Relaxed structures: P63/mmc Zn(0001) on Fd-3m Bi2Ir2O7(111)

7 cells of Zn(0001) on 1 of Bi2Ir2O7(111), with [41-50] along [10-1]; the film is strained by +4.8% and +4.8% in the plane and −10.2% along its normal. The learned potential PET-MAD placed the film on the substrate, for up to three pairs of terminations. DFT then relaxed up to 6 Å on each side of the interface, with the rest of the substrate held and the rest of the film rigid, and the same atoms of each slab alone.

The interface (Bi8Ir8O28Zn35), relaxed in r2SCAN+rVV10:
79
Lattice="7.2885 0 0 -3.6443 6.3121 0 0 0 34.56" pbc="T T F"
O 5.1 1.214 6.842
O 2.144 1.284 6.844
O 3.677 3.814 6.842
O -0.005 4.208 6.866
Bi 0.218 2.15 7.679
Ir 3.645 2.105 7.748
Bi -1.895 5.047 7.681
Bi 1.667 5.424 7.683
O 7.282 0 8.476
O 3.675 0.382 8.8
O 2.135 2.935 8.802
O 5.115 2.998 8.8
O 0.002 2.479 10.235
O -1.498 5.068 10.232
O 1.493 5.076 10.235
Bi -0.001 0.004 10.655
Ir -1.819 3.157 10.74
Ir 1.821 3.159 10.742
Ir -0.001 6.309 10.742
O 2.145 1.242 11.231
O 5.142 1.236 11.231
O 3.647 3.835 11.226
O -1.48 3.334 12.702
O 1.498 3.357 12.704
O -0.006 5.929 12.705
O -3.641 6.31 13.025
Bi 1.827 1.047 13.73
Bi 5.468 1.059 13.724
Ir 0.003 4.207 13.701
Bi 3.639 4.207 13.729
O 3.641 2.106 14.672
O 0.014 2.472 14.677
O -1.505 5.066 14.676
O 1.502 5.082 14.679
O 1.522 0.866 16.146
O 5.778 0.88 16.145
O 3.642 4.561 16.142
Ir 0.009 2.067 16.691
Ir -1.851 5.271 16.688
Ir 1.855 5.28 16.69
Bi 3.647 2.103 16.799
O -1.542 3.309 17.125
O 1.559 3.313 17.117
O -0.002 5.993 17.132
Zn 5.82 0.284 18.938
Zn 4.153 4.913 18.943
Zn 0.975 1.17 18.96
Zn -1.036 2.872 19.026
Zn 1.69 3.988 19.02
Zn -0.652 5.793 19.027
Zn 3.65 2.114 19.508
Zn 0.006 0.009 21.225
Zn 0.591 2.758 21.194
Zn -1.56 4.457 21.202
Zn 0.987 5.454 21.201
Zn 2.515 0.833 21.289
Zn 5.332 1.772 21.284
Zn 3.11 3.75 21.285
Zn 5.733 0.312 23.412
Zn 1.047 1.213 23.412
Zn 3.65 2.115 23.412
Zn -1.035 3.017 23.412
Zn 1.568 3.919 23.412
Zn 4.171 4.82 23.412
Zn -0.515 5.722 23.412
Zn 0.005 0.012 25.564
Zn 2.608 0.913 25.564
Zn 5.211 1.815 25.564
Zn 0.526 2.717 25.564
Zn 3.129 3.619 25.564
Zn -1.557 4.52 25.564
Zn 1.046 5.422 25.564
Zn 5.728 0.314 27.794
Zn 1.042 1.216 27.794
Zn 3.646 2.117 27.794
Zn -1.04 3.019 27.794
Zn 1.563 3.921 27.794
Zn 4.166 4.823 27.794
Zn -0.519 5.724 27.794

The strained slab of P63/mmc Zn(0001) alone (Zn35), relaxed in r2SCAN+rVV10:
35
Lattice="7.2885 0 0 -3.6443 6.3121 0 0 0 22.4" pbc="T T F"
Zn 5.727 0.314 6.756
Zn 1.039 1.221 6.755
Zn 3.644 2.118 6.755
Zn -1.042 3.022 6.755
Zn 1.562 3.923 6.754
Zn 4.164 4.823 6.755
Zn -0.522 5.727 6.755
Zn 0.006 0.016 9.017
Zn 2.605 0.916 9.018
Zn 5.208 1.817 9.017
Zn 0.522 2.723 9.018
Zn 3.127 3.62 9.018
Zn -1.558 4.524 9.017
Zn 1.047 5.426 9.018
Zn 5.728 0.316 11.207
Zn 1.042 1.217 11.207
Zn 3.645 2.119 11.207
Zn -1.04 3.021 11.207
Zn 1.563 3.923 11.207
Zn 4.166 4.824 11.207
Zn -0.52 5.726 11.207
Zn 0 0.016 13.36
Zn 2.603 0.917 13.36
Zn 5.206 1.819 13.36
Zn 0.521 2.721 13.36
Zn 3.124 3.623 13.36
Zn -1.562 4.524 13.36
Zn 1.041 5.426 13.36
Zn 5.723 0.318 15.589
Zn 1.038 1.22 15.589
Zn 3.641 2.121 15.589
Zn -1.045 3.023 15.589
Zn 1.558 3.925 15.589
Zn 4.161 4.827 15.589
Zn -0.524 5.728 15.589

The interface (Bi8Ir8O28Zn35), relaxed in r2SCAN+rVV10:
79
Lattice="7.2885 0 0 -3.6443 6.3121 0 0 0 34.56" pbc="T T F"
O -0.002 2.513 6.773
O -1.47 5.064 6.752
O 1.465 5.062 6.764
Bi 7.248 0.003 6.955
Ir -1.765 3.204 7.277
Ir 1.763 3.192 7.279
Ir -0.009 6.251 7.278
O 2.09 1.215 7.672
O 5.198 1.209 7.658
O 3.639 3.91 7.658
O 7.28 0.002 9.054
O -1.527 3.326 9.199
O 1.529 3.33 9.199
O 0.001 5.975 9.196
Bi 1.783 1.033 10.147
Ir -0.001 4.21 10.144
Bi 5.498 1.038 10.157
Bi 3.639 4.251 10.16
O 3.636 2.106 10.784
O 0 2.464 11.159
O -1.509 5.082 11.161
O 1.511 5.082 11.159
O 1.507 0.882 12.629
O 5.769 0.874 12.628
O 3.645 4.571 12.625
Ir -0.008 2.102 13.134
Bi 3.637 2.111 13.104
Ir -1.83 5.272 13.135
Ir 1.826 5.267 13.135
O -1.533 3.345 13.686
O 1.512 3.325 13.682
O 0.007 5.972 13.689
O -0.003 1.76 15.088
O -2.141 5.438 15.091
O 2.121 5.448 15.091
O 3.635 2.124 15.494
Ir -0.007 0.011 16.07
Bi 1.649 3.013 16.073
Bi -1.881 3.388 16.084
Bi 0.21 6.258 16.08
O 5.731 0.774 17.099
O 1.423 0.974 17.102
O 3.757 4.611 17.109
O -0.022 4.29 18.155
Zn 1.108 1.204 19.046
Zn 5.728 0.481 19.054
Zn 4.048 4.833 19.052
Zn 3.629 2.168 19.238
Zn -1.169 3.052 19.245
Zn 1.627 3.882 19.216
Zn -0.51 5.894 19.248
Zn -0.485 1.589 21.269
Zn 2.546 5.215 21.25
Zn -2.127 6.033 21.265
Zn 4.183 0.675 21.371
Zn 2.051 2.446 21.37
Zn 4.64 3.409 21.368
Zn -0.023 4.282 21.427
Zn 5.706 0.373 23.51
Zn 1.021 1.275 23.51
Zn 3.624 2.177 23.51
Zn -1.062 3.079 23.51
Zn 1.542 3.98 23.51
Zn 4.145 4.882 23.51
Zn -0.541 5.784 23.51
Zn 4.145 0.675 25.663
Zn -0.541 1.577 25.663
Zn 2.062 2.478 25.663
Zn 4.665 3.38 25.663
Zn -0.02 4.282 25.663
Zn 2.583 5.184 25.663
Zn -2.103 6.085 25.663
Zn 5.706 0.379 27.892
Zn 1.02 1.28 27.892
Zn 3.624 2.182 27.892
Zn -1.062 3.084 27.892
Zn 1.541 3.986 27.892
Zn 4.144 4.887 27.892
Zn -0.541 5.789 27.892
